Relaxed point defects in W2Se7In3 (P-6)

Each is one defect in a periodic cell, named by the atoms that it adds and removes. Nearby atoms may have rearranged, and its site needn't be the most stable one. Unless it was free, the lattice is the bulk crystal's, which may come from another functional.

In in place of one Se atom (In19Se41W12, charge -2, atomic moments summing to 0.6 μB), loosely relaxed in r2SCAN+rVV10:
72
Lattice="10.0821 5.8209 0 0 11.6418 0 0 0 15.7381" pbc="T T T"
Se 0 1.931 1.635
Se 3.359 1.94 1.624
Se 5.025 4.829 1.621
Se 1.662 4.856 1.627
Se 8.379 4.856 1.622
Se 3.359 7.743 1.622
Se 6.707 7.752 1.637
Se 1.651 10.629 1.605
Se 5.016 10.677 1.637
Se 8.382 10.652 1.632
Se 6.732 13.583 1.626
Se 10.073 13.57 1.628
In 2.49 11.908 4.218
Se 2.189 3.844 5.217
Se 5.555 5.75 5.19
Se 8.858 7.813 5.158
Se 2.217 7.858 5.178
Se 5.705 9.652 5.187
Se 8.979 11.639 5.221
Se 5.606 13.49 5.236
Se 9.044 15.544 5.156
In 1.116 1.604 6.387
In 1.366 10.132 6.443
In 4.435 3.781 6.517
In 7.842 5.811 6.458
In 1.172 5.863 6.51
In 4.477 7.76 6.471
In 4.225 11.459 6.48
In 7.883 13.628 6.507
In 7.866 9.707 6.615
In 1.08 1.983 9.185
In 1.134 9.728 9.214
In 4.46 3.836 9.293
In 1.15 5.827 9.287
In 7.86 5.818 9.251
In 4.469 7.782 9.264
In 4.554 11.617 9.26
In 7.845 13.609 9.288
In 7.839 9.677 9.382
Se 5.598 5.817 10.58
Se 2.24 7.784 10.641
Se 2.26 11.697 10.583
Se 8.983 11.67 10.646
Se 8.979 15.539 10.641
Se 2.234 3.881 10.658
Se 8.959 7.716 10.689
Se 5.597 9.655 10.721
Se 5.622 13.59 10.678
Se 0.003 1.936 14.083
Se 5.026 4.831 14.066
Se 1.658 4.85 14.079
Se 8.382 4.861 14.075
Se 3.374 7.747 14.071
Se 6.708 7.758 14.071
Se 1.662 10.648 14.067
Se 8.376 10.648 14.083
Se 5.018 10.679 14.085
Se 3.35 13.573 14.068
Se 6.734 13.571 14.076
Se 10.069 13.565 14.058
W 1.673 2.911 15.724
W 3.35 5.805 15.715
W 6.695 5.82 15.717
W 10.068 5.814 15.716
W 1.673 8.697 15.699
W 5.034 8.731 15.724
W 8.387 8.714 15.725
W 3.332 11.634 15.722
W 6.706 11.637 15.727
W 10.057 11.633 15.719
W 5.044 14.539 15.705
W 8.405 14.554 15.715

W in place of one In atom (In17Se42W13, charge +1, atomic moments summing to 1.7 μB), loosely relaxed in r2SCAN+rVV10:
72
Lattice="10.0821 5.8209 0 0 11.6418 0 0 0 15.7381" pbc="T T T"
W 0.002 0.004 0.001
W 1.689 2.921 0.003
W 3.361 5.824 0.004
W 6.711 5.827 0.004
W 1.684 8.727 -0.001
W 5.05 8.741 0.002
W 8.406 8.723 0.003
W 10.072 11.649 0.002
W 5.044 14.544 0.002
W 8.408 14.562 0.001
Se 0.017 1.943 1.641
Se 3.363 1.941 1.649
Se 5.035 4.839 1.643
Se 1.673 4.866 1.643
Se 8.396 4.865 1.642
Se 0.002 7.765 1.648
Se 3.375 7.766 1.641
Se 1.678 10.664 1.641
Se 5.037 10.686 1.639
Se 8.395 10.662 1.64
Se 6.736 13.584 1.641
Se 6.723 7.764 1.652
Se 2.254 3.85 5.122
Se 5.591 5.837 5.127
Se 8.939 7.735 5.088
Se 2.23 7.754 5.102
Se 8.949 11.64 5.108
Se 8.98 15.51 5.137
Se 5.575 9.719 5.167
Se 2.268 11.622 5.158
Se 5.618 13.612 5.154
W 4.497 11.68 6.035
In 1.055 1.997 6.527
In 1.116 5.803 6.463
In 7.834 5.807 6.496
In 4.407 7.697 6.548
In 7.932 9.686 6.524
In 4.432 3.959 6.567
In 1.103 9.605 6.56
In 7.936 13.56 6.565
In 4.496 11.688 8.833
In 1.088 1.928 9.31
In 4.489 3.903 9.343
In 1.122 5.805 9.257
In 7.835 5.8 9.281
In 4.46 7.749 9.323
In 1.123 9.676 9.333
In 7.861 9.682 9.306
In 7.866 13.582 9.34
Se 5.53 9.827 10.433
Se 2.383 11.637 10.456
Se 5.555 13.493 10.499
Se 2.227 3.872 10.63
Se 8.988 11.628 10.641
Se 5.621 5.843 10.672
Se 2.22 7.723 10.661
Se 8.938 7.732 10.655
Se 8.969 15.534 10.672
Se 0.017 1.945 14.101
Se 3.362 1.944 14.09
Se 5.034 4.841 14.103
Se 1.674 4.866 14.102
Se 8.394 4.867 14.104
Se 0.001 7.764 14.091
Se 3.377 7.765 14.102
Se 6.723 7.764 14.092
Se 1.676 10.666 14.092
Se 5.037 10.682 14.095
Se 8.397 10.66 14.101
Se 6.734 13.587 14.094
W 3.352 11.647 15.736
W 6.722 11.645 15.736

W in place of one In atom (In17Se42W13, charge -1, atomic moments summing to 1.6 μB), loosely relaxed in r2SCAN+rVV10:
72
Lattice="10.0821 5.8209 0 0 11.6418 0 0 0 15.7381" pbc="T T T"
Se 3.338 1.961 1.629
Se 1.65 4.891 1.633
Se 5.018 4.866 1.636
Se 8.374 4.891 1.619
Se 3.356 7.8 1.625
Se 6.703 7.778 1.617
Se 10.073 7.787 1.625
Se 1.656 10.695 1.62
Se 4.995 10.723 1.581
Se 8.37 10.689 1.623
Se 6.71 13.605 1.634
Se 10.064 13.615 1.633
Se 5.996 9.73 4.436
Se 2.302 3.883 5.138
Se 8.848 15.59 5.115
Se 2.2 7.745 5.171
Se 8.998 7.818 5.245
Se 9.014 11.686 5.217
Se 5.473 6.157 5.333
Se 2.468 11.514 5.379
Se 5.438 13.495 5.465
W 4.856 11.092 5.96
In 1.214 1.947 6.508
In 7.777 5.895 6.522
In 0.987 9.623 6.509
In 7.834 13.607 6.535
In 4.467 4.094 6.602
In 1.177 5.801 6.554
In 7.744 9.814 6.568
In 4.333 8.313 6.678
In 4.645 11.436 8.73
In 1.205 1.852 9.274
In 1.146 5.728 9.335
In 7.84 5.749 9.303
In 1.103 9.575 9.297
In 7.878 13.552 9.306
In 4.52 3.855 9.366
In 4.421 7.609 9.385
In 7.816 9.585 9.363
Se 2.464 11.511 10.366
Se 5.556 13.382 10.438
Se 9.042 7.66 10.63
Se 5.548 9.682 10.588
Se 8.96 11.573 10.635
Se 2.264 3.789 10.693
Se 8.969 15.481 10.699
Se 5.673 5.748 10.771
Se 2.158 7.673 10.76
Se 3.339 1.979 14.063
Se 1.652 4.896 14.087
Se 5.004 4.862 14.091
Se 8.371 4.887 14.079
Se 3.356 7.786 14.082
Se 6.706 7.785 14.062
Se 10.079 7.793 14.081
Se 1.645 10.687 14.057
Se 5.013 10.712 14.062
Se 8.378 10.687 14.079
Se 6.71 13.616 14.072
Se 10.059 13.609 14.075
W 1.667 2.949 15.724
W 5.021 2.926 15.726
W 6.688 5.847 15.715
W 10.061 5.848 15.716
W 3.339 5.85 15.733
W 8.384 8.749 15.719
W 1.663 8.756 15.716
W 5.03 8.765 15.709
W 3.316 11.679 15.694
W 6.7 11.674 15.71
W 10.05 11.674 15.725
W 8.382 14.585 15.723

W in place of one In atom (In17Se42W13, charge -3), loosely relaxed in r2SCAN+rVV10:
72
Lattice="10.0821 5.8209 0 0 11.6418 0 0 0 15.7381" pbc="T T T"
Se 3.339 1.949 1.622
Se 1.647 4.886 1.637
Se 5.019 4.856 1.632
Se 8.37 4.882 1.614
Se 3.361 7.798 1.624
Se 6.698 7.768 1.608
Se 10.069 7.777 1.632
Se 1.661 10.69 1.612
Se 4.989 10.729 1.56
Se 8.36 10.683 1.621
Se 6.709 13.595 1.624
Se 10.063 13.609 1.631
Se 5.841 9.633 4.275
Se 8.873 15.718 5.137
Se 2.226 3.905 5.195
Se 2.185 7.741 5.197
Se 8.987 11.756 5.199
Se 5.438 6.112 5.336
Se 8.85 8.043 5.399
Se 2.487 11.573 5.362
Se 5.45 13.409 5.417
W 4.914 10.97 5.911
In 1.128 1.916 6.505
In 4.47 3.987 6.535
In 7.744 6.006 6.529
In 1.047 9.712 6.478
In 7.81 13.702 6.487
In 1.087 5.842 6.583
In 4.358 8.34 6.693
In 7.434 10.181 6.777
In 4.677 11.331 8.687
In 1.234 1.787 9.283
In 4.565 3.811 9.308
In 7.873 5.766 9.305
In 1.164 9.567 9.268
In 7.924 13.484 9.272
In 1.131 5.74 9.368
In 4.475 7.586 9.384
In 7.979 9.6 9.43
Se 2.51 11.474 10.422
Se 5.587 13.343 10.406
Se 5.625 9.631 10.613
Se 2.306 3.773 10.656
Se 9.101 7.604 10.722
Se 9.002 15.462 10.651
Se 5.699 5.689 10.772
Se 2.203 7.671 10.774
Se 9.022 11.63 10.799
Se 1.636 10.676 14.046
Se 5.01 10.707 14.036
Se 3.332 1.98 14.051
Se 1.649 4.889 14.083
Se 4.999 4.857 14.083
Se 8.372 4.88 14.067
Se 3.356 7.776 14.077
Se 6.707 7.778 14.053
Se 10.08 7.787 14.084
Se 8.379 10.673 14.076
Se 6.71 13.612 14.058
Se 10.06 13.599 14.068
W 1.664 2.944 15.726
W 5.019 2.919 15.717
W 3.336 5.842 15.732
W 6.686 5.837 15.705
W 10.058 5.84 15.713
W 1.662 8.747 15.711
W 8.382 8.739 15.719
W 5.029 8.767 15.698
W 3.314 11.673 15.67
W 6.695 11.667 15.693
W 10.049 11.668 15.723
W 8.383 14.578 15.715

W in place of one In atom (In17Se42W13, charge -2, atomic moments summing to 0.9 μB), loosely relaxed in r2SCAN+rVV10:
72
Lattice="10.0821 5.8209 0 0 11.6418 0 0 0 15.7381" pbc="T T T"
Se 4.972 10.747 1.54
Se 3.322 1.97 1.606
Se 1.631 4.906 1.622
Se 5.001 4.877 1.614
Se 8.353 4.902 1.602
Se 3.342 7.819 1.607
Se 6.682 7.786 1.589
Se 10.053 7.8 1.615
Se 1.642 10.711 1.598
Se 8.344 10.705 1.604
Se 6.692 13.616 1.607
Se 10.046 13.63 1.614
Se 5.868 9.652 4.272
Se 8.885 15.638 5.15
Se 2.279 3.841 5.196
Se 2.206 7.721 5.229
Se 9.013 11.666 5.24
Se 5.479 6.078 5.333
Se 8.882 7.949 5.369
Se 2.492 11.529 5.382
Se 5.508 13.435 5.426
W 4.952 10.99 5.908
In 1.143 1.896 6.545
In 7.774 5.933 6.547
In 1.042 9.664 6.522
In 7.877 13.618 6.53
In 4.49 3.993 6.589
In 1.149 5.772 6.592
In 4.401 8.271 6.672
In 7.517 10.02 6.75
In 4.665 11.379 8.689
In 1.234 1.799 9.321
In 7.877 5.756 9.325
In 1.152 9.583 9.308
In 7.918 13.509 9.314
In 4.555 3.82 9.358
In 1.163 5.719 9.374
In 4.492 7.617 9.392
In 7.955 9.575 9.452
Se 2.52 11.48 10.429
Se 5.586 13.35 10.429
Se 5.609 9.668 10.614
Se 2.304 3.769 10.702
Se 9.097 7.597 10.736
Se 9.001 15.463 10.691
Se 5.696 5.716 10.775
Se 2.216 7.67 10.753
Se 9.028 11.616 10.755
Se 3.316 1.999 14.037
Se 6.69 7.797 14.038
Se 1.619 10.699 14.033
Se 4.991 10.727 14.026
Se 6.694 13.633 14.044
Se 1.632 4.909 14.071
Se 4.981 4.876 14.069
Se 8.355 4.901 14.054
Se 3.337 7.798 14.062
Se 10.065 7.808 14.072
Se 8.361 10.694 14.06
Se 10.043 13.619 14.055
W 5.002 2.939 15.701
W 1.649 2.964 15.711
W 3.319 5.865 15.716
W 6.669 5.857 15.69
W 10.041 5.861 15.699
W 1.645 8.769 15.696
W 5.012 8.782 15.682
W 8.365 8.76 15.702
W 3.293 11.695 15.659
W 6.68 11.689 15.678
W 10.031 11.687 15.708
W 8.366 14.599 15.7

W in place of one Se atom (In18Se41W13, charge -2), loosely relaxed in r2SCAN+rVV10:
72
Lattice="10.0821 5.8209 0 0 11.6418 0 0 0 15.7381" pbc="T T T"
W 4.86 8.654 0.042
W 3.269 11.641 0.049
W 3.213 5.777 0.088
W 6.548 5.825 0.062
W 9.961 5.88 0.146
W 1.547 8.729 0.105
W 6.627 11.605 0.064
W 9.952 11.625 0.131
W 4.992 14.459 0.055
W 8.304 14.556 0.101
W 9.965 8.415 1.363
Se 4.924 4.777 1.698
Se 8.272 4.916 1.735
Se 3.218 7.728 1.727
Se 6.474 7.705 1.741
Se 4.911 10.624 1.676
Se 1.558 10.728 1.738
Se 6.661 13.538 1.728
Se 1.543 4.766 1.765
Se 8.253 10.579 1.75
Se 3.367 13.507 1.753
Se 9.967 13.583 1.767
Se 9.554 7.861 3.732
Se 5.776 5.867 5.145
Se 2.264 7.776 5.138
Se 5.74 9.666 5.119
Se 2.485 11.588 5.125
Se 2.482 3.959 5.15
Se 9.056 11.517 5.19
Se 5.758 13.589 5.153
Se 9.038 15.722 5.227
In 0.997 1.946 5.99
In 8.086 9.225 6.293
In 4.535 7.765 6.444
In 4.706 3.909 6.521
In 1.22 5.803 6.501
In 8.036 6.239 6.494
In 1.228 9.752 6.494
In 4.699 11.62 6.519
In 8.018 13.596 6.465
In 1.092 1.946 8.917
In 7.938 9.69 9.12
In 4.56 7.751 9.242
In 4.593 3.882 9.28
In 1.194 5.839 9.265
In 7.894 5.804 9.273
In 1.18 9.704 9.261
In 4.592 11.613 9.282
In 7.96 13.577 9.254
Se 2.277 3.796 10.456
Se 2.27 11.745 10.456
Se 2.32 7.778 10.613
Se 9.09 7.771 10.554
Se 5.72 9.668 10.597
Se 9.04 11.618 10.597
Se 5.71 13.571 10.609
Se 5.641 5.834 10.663
Se 9.051 15.508 10.651
Se 6.436 7.646 14.015
Se 3.415 13.474 14.014
Se 4.899 4.788 14.18
Se 1.551 4.864 14.165
Se 8.306 4.885 14.21
Se 3.171 7.718 14.175
Se 4.928 10.625 14.164
Se 1.516 10.688 14.199
Se 8.286 10.662 14.159
Se 6.696 13.55 14.164
Se 9.969 13.562 14.214
Se 9.978 7.868 14.358
W 1.92 2.879 15.731
W 7.948 8.678 15.728

W in place of one Se atom (In18Se41W13, charge -1, atomic moments summing to 0.9 μB), loosely relaxed in r2SCAN+rVV10:
72
Lattice="10.0821 5.8209 0 0 11.6418 0 0 0 15.7381" pbc="T T T"
W 4.844 8.657 0.037
W 3.215 11.629 0.043
W 4.951 14.466 0.048
W 3.176 5.791 0.073
W 6.551 5.813 0.059
W 9.934 5.807 0.126
W 1.532 8.716 0.088
W 6.6 11.626 0.052
W 9.918 11.585 0.094
W 8.263 14.546 0.085
W 9.95 8.206 1.373
Se 1.507 4.768 1.743
Se 4.892 4.791 1.685
Se 8.247 4.879 1.735
Se 3.198 7.725 1.72
Se 6.482 7.719 1.723
Se 4.883 10.633 1.667
Se 8.219 10.601 1.732
Se 1.531 10.688 1.736
Se 3.303 13.519 1.728
Se 6.62 13.546 1.72
Se 9.938 13.55 1.733
Se 9.604 7.779 3.729
Se 5.803 5.883 5.149
Se 2.286 7.785 5.133
Se 5.784 9.663 5.131
Se 2.492 11.618 5.131
Se 5.774 13.59 5.148
Se 2.483 3.951 5.153
Se 9.082 11.494 5.2
Se 9.067 15.729 5.232
In 1.026 1.961 6.074
In 8.101 9.256 6.388
In 4.722 3.914 6.512
In 1.247 5.817 6.506
In 8.058 6.238 6.509
In 4.552 7.774 6.451
In 1.259 9.761 6.494
In 4.718 11.619 6.514
In 8.038 13.592 6.456
In 1.125 1.96 8.989
In 7.961 9.695 9.199
In 7.994 13.586 9.245
In 4.628 3.894 9.272
In 7.939 5.836 9.297
In 1.223 5.851 9.27
In 4.592 7.762 9.25
In 1.215 9.717 9.259
In 4.629 11.627 9.279
Se 2.322 3.823 10.477
Se 2.313 11.741 10.477
Se 2.35 7.79 10.613
Se 9.123 7.78 10.621
Se 5.727 9.684 10.628
Se 9.075 11.643 10.615
Se 5.747 13.588 10.602
Se 9.08 15.52 10.642
Se 5.679 5.839 10.663
Se 6.44 7.657 14.032
Se 3.365 13.479 14.023
Se 1.526 4.875 14.115
Se 8.247 10.68 14.11
Se 6.648 13.561 14.148
Se 4.879 4.797 14.179
Se 8.265 4.86 14.178
Se 3.163 7.722 14.158
Se 4.893 10.63 14.165
Se 1.502 10.661 14.169
Se 9.94 13.554 14.203
Se 9.95 7.829 14.342
W 1.862 2.93 15.705
W 7.957 8.744 15.715

Se in place of one In atom (In17Se43W12, charge +1), loosely relaxed in r2SCAN+rVV10:
72
Lattice="10.0821 5.8209 0 0 11.6418 0 0 0 15.7381" pbc="T T T"
W 1.684 2.928 0.007
W 5.039 2.909 0.004
W 3.355 5.831 0.008
W 6.703 5.835 0.008
W 10.077 5.832 0.004
W 1.677 8.733 0.002
W 5.043 8.749 0.008
W 8.4 8.73 0.006
W 3.347 11.653 0.001
W 6.715 11.652 0
W 10.066 11.655 0.003
W 8.402 14.568 0
Se 0.011 1.949 1.645
Se 5.029 4.845 1.647
Se 1.666 4.873 1.645
Se 8.39 4.87 1.642
Se 3.368 7.773 1.645
Se 1.67 10.671 1.643
Se 5.031 10.694 1.645
Se 8.39 10.67 1.641
Se 6.732 13.591 1.64
Se 10.077 13.592 1.649
Se 3.358 1.946 1.653
Se 6.717 7.773 1.656
Se 2.279 3.826 5.097
Se 5.619 5.895 5.105
Se 2.228 7.728 5.121
Se 8.946 7.769 5.111
Se 8.97 11.651 5.099
Se 5.778 13.792 5.115
Se 9.021 15.553 5.1
Se 5.589 9.634 5.217
Se 2.129 11.536 5.189
Se 4.477 11.672 6.127
In 1.093 1.97 6.501
In 4.49 3.959 6.485
In 1.13 5.76 6.461
In 7.85 5.808 6.476
In 7.926 9.726 6.518
In 7.961 13.607 6.513
In 4.401 7.679 6.567
In 1.081 9.565 6.584
In 4.465 11.608 9.024
In 1.09 1.954 9.27
In 4.467 3.931 9.251
In 1.121 5.785 9.261
In 7.842 5.795 9.26
In 4.447 7.7 9.325
In 1.086 9.619 9.34
In 7.893 9.692 9.285
In 7.916 13.578 9.275
Se 5.573 13.517 10.422
Se 5.574 9.747 10.476
Se 2.3 11.624 10.481
Se 2.253 3.855 10.627
Se 8.949 7.732 10.634
Se 8.979 11.635 10.646
Se 5.628 5.803 10.66
Se 2.222 7.702 10.681
Se 8.94 15.525 10.682
Se 3.357 1.95 14.094
Se 0.01 1.952 14.104
Se 5.028 4.848 14.107
Se 1.669 4.872 14.104
Se 8.386 4.876 14.106
Se 3.373 7.772 14.107
Se 6.716 7.772 14.097
Se 1.669 10.672 14.097
Se 5.031 10.688 14.099
Se 8.39 10.666 14.103
Se 6.726 13.593 14.094
Se 10.078 13.591 14.092

Se in place of one In atom (In17Se43W12, charge -1), loosely relaxed in r2SCAN+rVV10:
72
Lattice="10.0821 5.8209 0 0 11.6418 0 0 0 15.7381" pbc="T T T"
W 3.357 11.603 0.012
Se 0.027 1.897 1.638
Se 1.681 4.825 1.624
Se 5.046 4.795 1.643
Se 0.01 7.717 1.635
Se 3.385 7.716 1.633
Se 6.735 7.72 1.642
Se 1.681 10.609 1.643
Se 5.054 10.636 1.646
Se 8.41 10.618 1.628
Se 6.759 13.532 1.617
Se 8.404 16.456 1.63
Se 3.374 13.546 1.652
Se 5.665 13.875 4.74
Se 2.353 11.722 5.036
Se 2.186 3.99 5.068
Se 8.898 7.875 5.075
Se 8.908 11.695 5.143
Se 9.046 15.624 5.072
Se 5.564 6.123 5.164
Se 2.262 7.821 5.169
Se 5.238 10.233 5.699
In 4.518 3.906 6.242
In 1.172 1.917 6.309
In 7.689 13.716 6.29
In 7.86 5.879 6.392
In 1.214 9.898 6.387
In 1.076 5.883 6.467
In 7.767 9.748 6.481
In 4.39 7.887 6.688
Se 5.149 11.829 7.462
In 4.458 3.797 9.039
In 1.152 1.92 9.103
In 7.788 13.592 9.068
In 1.088 5.817 9.237
In 7.879 5.806 9.174
In 1.114 9.68 9.165
In 7.851 9.644 9.253
In 4.468 7.666 9.437
In 4.502 11.369 9.916
Se 2.265 3.855 10.496
Se 5.639 5.641 10.536
Se 8.892 11.686 10.52
Se 8.958 15.479 10.516
Se 9.038 7.702 10.568
Se 2.162 7.762 10.646
Se 5.602 13.619 10.587
Se 2.082 11.638 10.677
Se 5.79 9.406 10.917
Se 0.028 1.896 14.09
Se 1.688 4.816 14.083
Se 5.048 4.793 14.09
Se 0.015 7.721 14.072
Se 3.389 7.718 14.088
Se 6.735 7.712 14.089
Se 1.689 10.618 14.099
Se 5.032 10.646 14.103
Se 8.409 10.612 14.078
Se 3.374 13.536 14.09
Se 6.744 13.54 14.081
Se 8.406 16.466 14.085
W 1.699 2.875 15.732
W 0 5.782 15.719
W 3.375 5.777 15.728
W 6.72 5.778 15.734
W 1.695 8.678 15.728
W 5.059 8.694 15.732
W 8.419 8.678 15.729
W 0.012 11.598 15.734
W 6.736 11.596 15.722
W 5.058 14.499 15.735
W 8.422 14.517 15.718

Se in place of one In atom (In17Se43W12, charge -3), loosely relaxed in r2SCAN+rVV10:
72
Lattice="10.0821 5.8209 0 0 11.6418 0 0 0 15.7381" pbc="T T T"
W 1.77 2.851 0.017
W 0.075 5.757 0.012
W 3.454 5.755 0.014
W 6.797 5.757 0.018
W 1.772 8.655 0.016
W 5.135 8.67 0.012
W 8.489 8.65 0.018
W 0.089 11.573 0.023
W 3.426 11.584 0.015
W 6.814 11.573 0.007
W 5.135 14.476 0.016
W 8.499 14.493 0.015
Se 5.119 10.624 1.642
Se 0.1 1.872 1.669
Se 1.762 4.8 1.652
Se 5.125 4.767 1.666
Se 0.088 7.693 1.667
Se 3.467 7.696 1.663
Se 6.803 7.694 1.671
Se 1.763 10.589 1.669
Se 8.483 10.591 1.661
Se 3.448 13.52 1.67
Se 6.83 13.508 1.652
Se 8.48 16.436 1.665
Se 5.492 13.865 4.643
Se 5.536 9.601 4.681
Se 2.041 3.965 5.134
Se 2.082 7.795 5.121
Se 8.815 7.845 5.119
Se 2.336 11.683 5.066
Se 8.76 11.734 5.234
Se 8.821 15.501 5.198
Se 5.394 5.905 5.268
In 1.048 1.839 6.306
In 4.36 3.728 6.336
In 1.062 9.891 6.328
In 7.73 5.868 6.399
In 4.389 8.075 6.354
In 7.418 9.801 6.406
In 0.951 5.896 6.493
In 7.284 13.54 6.452
Se 5.121 11.703 7.424
In 1.062 1.964 9.108
In 4.387 3.834 9.127
In 4.411 7.94 9.142
In 1.097 9.811 9.125
In 1.02 5.908 9.243
In 7.801 5.889 9.182
In 7.74 9.678 9.169
In 7.684 13.764 9.196
In 4.617 11.703 9.842
Se 5.473 5.885 10.402
Se 2.141 3.926 10.521
Se 2.17 7.861 10.55
Se 8.798 11.731 10.484
Se 8.954 7.785 10.586
Se 2.145 11.729 10.638
Se 8.976 15.629 10.565
Se 5.671 9.542 10.848
Se 5.593 13.883 10.87
Se 0.098 1.869 14.113
Se 1.763 4.795 14.112
Se 5.127 4.772 14.106
Se 0.089 7.696 14.102
Se 3.461 7.694 14.106
Se 6.809 7.69 14.104
Se 1.757 10.591 14.112
Se 5.112 10.624 14.115
Se 8.487 10.585 14.104
Se 3.445 13.521 14.105
Se 6.83 13.515 14.112
Se 8.483 16.44 14.116

Se in place of one In atom (In17Se43W12, charge -2, atomic moments summing to 0.6 μB), relaxed in r2SCAN+rVV10:
72
Lattice="10.0821 5.8209 0 0 11.6418 0 0 0 15.7381" pbc="T T T"
W 1.901 2.747 0.005
W 0.214 5.655 -0.001
W 6.937 5.655 0.005
W 1.906 8.546 0
W 5.266 8.569 0.005
W 8.627 8.553 0.003
W 0.229 11.475 0.01
W 3.576 11.476 0.022
W 6.952 11.472 0.011
W 5.269 14.377 0.011
W 8.631 14.392 0.005
Se 1.902 4.697 1.636
Se 3.594 7.589 1.649
Se 1.901 10.477 1.65
Se 8.629 10.488 1.65
Se 0.23 1.772 1.657
Se 5.263 4.673 1.652
Se 0.221 7.591 1.652
Se 6.942 7.595 1.652
Se 5.266 10.509 1.662
Se 3.579 13.421 1.661
Se 6.961 13.413 1.651
Se 8.624 16.336 1.651
Se 5.455 13.96 4.665
Se 1.903 11.813 4.757
Se 5.372 6.173 5.082
Se 2.011 7.908 5.098
Se 8.71 8.001 5.099
Se 8.688 11.817 5.123
Se 2.007 4.07 5.18
Se 8.749 15.627 5.26
Se 5.071 10.295 5.498
In 1.012 1.942 6.335
In 4.389 3.977 6.26
In 1.037 10.015 6.338
In 7.627 6.022 6.393
In 7.479 9.884 6.417
In 7.317 13.678 6.394
In 0.841 6.014 6.462
In 4.228 8.053 6.481
Se 4.297 12.296 7.443
In 0.951 1.963 9.12
In 4.372 3.853 9.06
In 1.002 9.866 9.134
In 0.892 5.963 9.224
In 7.63 5.979 9.172
In 4.266 7.824 9.239
In 7.658 9.8 9.199
In 7.544 13.662 9.17
In 4.28 11.708 9.875
Se 2.093 3.959 10.4
Se 8.789 15.624 10.411
Se 5.396 5.866 10.526
Se 2.016 7.904 10.586
Se 8.804 7.872 10.561
Se 8.733 11.77 10.579
Se 5.506 9.619 10.74
Se 1.854 11.765 10.793
Se 5.47 13.83 10.823
Se 0.231 1.77 14.096
Se 1.901 4.69 14.097
Se 5.268 4.668 14.097
Se 0.218 7.595 14.09
Se 3.597 7.592 14.09
Se 6.941 7.593 14.094
Se 1.907 10.489 14.11
Se 5.257 10.523 14.12
Se 8.62 10.489 14.097
Se 3.581 13.412 14.105
Se 6.958 13.412 14.105
Se 8.625 16.337 14.102
W 3.592 5.653 15.736

Se in place of one W atom (In18Se43W11, charge -2), loosely relaxed in r2SCAN+rVV10:
72
Lattice="10.0821 5.8209 0 0 11.6418 0 0 0 15.7381" pbc="T T T"
W 4.995 2.89 0.001
W 1.675 2.979 0
W 3.333 5.809 -0.001
W 6.557 5.795 0.003
W 1.78 8.695 0
W 5.077 8.721 -0.001
Se 0.075 10.876 0.011
W 3.474 11.628 0
W 8.317 14.537 0.003
Se 3.314 1.931 1.634
Se 0.004 2.029 1.635
Se 6.762 7.765 1.624
Se 8.398 10.707 1.649
Se 6.684 13.57 1.65
Se 10.08 13.619 1.639
Se 4.949 4.801 1.674
Se 8.207 4.838 1.674
Se 1.644 4.899 1.651
Se 3.419 7.724 1.651
Se 1.9 10.586 1.742
Se 5.095 10.649 1.661
Se 2.247 3.886 5.115
Se 5.604 5.835 5.11
Se 2.227 7.785 5.132
Se 8.958 7.786 5.062
Se 5.596 9.717 5.129
Se 2.222 11.664 5.144
Se 8.965 11.674 5.141
Se 5.593 13.589 5.135
Se 8.966 15.538 5.133
In 1.084 1.969 6.483
In 4.48 3.9 6.475
In 1.13 5.821 6.476
In 7.847 5.863 6.464
In 4.479 7.766 6.465
In 1.112 9.718 6.499
In 7.851 9.701 6.468
In 4.466 11.65 6.485
In 7.833 13.608 6.488
In 4.485 7.755 9.245
In 1.114 1.917 9.282
In 4.481 3.881 9.255
In 1.132 5.797 9.257
In 7.862 5.831 9.251
In 1.128 9.698 9.281
In 7.888 9.665 9.255
In 4.493 11.626 9.263
In 7.839 13.588 9.26
Se 2.251 3.866 10.621
Se 5.614 5.825 10.598
Se 2.247 7.744 10.609
Se 5.636 9.68 10.592
Se 2.268 11.629 10.638
Se 8.969 11.646 10.597
Se 5.596 13.58 10.611
Se 8.966 15.521 10.62
Se 8.969 7.742 10.669
Se 1.885 10.598 14.004
Se 3.316 1.932 14.105
Se 0.005 2.045 14.082
Se 4.952 4.8 14.064
Se 8.213 4.841 14.074
Se 1.644 4.898 14.084
Se 3.417 7.725 14.085
Se 6.761 7.761 14.111
Se 5.093 10.652 14.074
Se 8.396 10.71 14.084
Se 6.685 13.574 14.09
Se 10.078 13.624 14.098
W 8.415 8.805 15.733
W 6.719 11.646 15.736
W 10.056 11.677 15.735
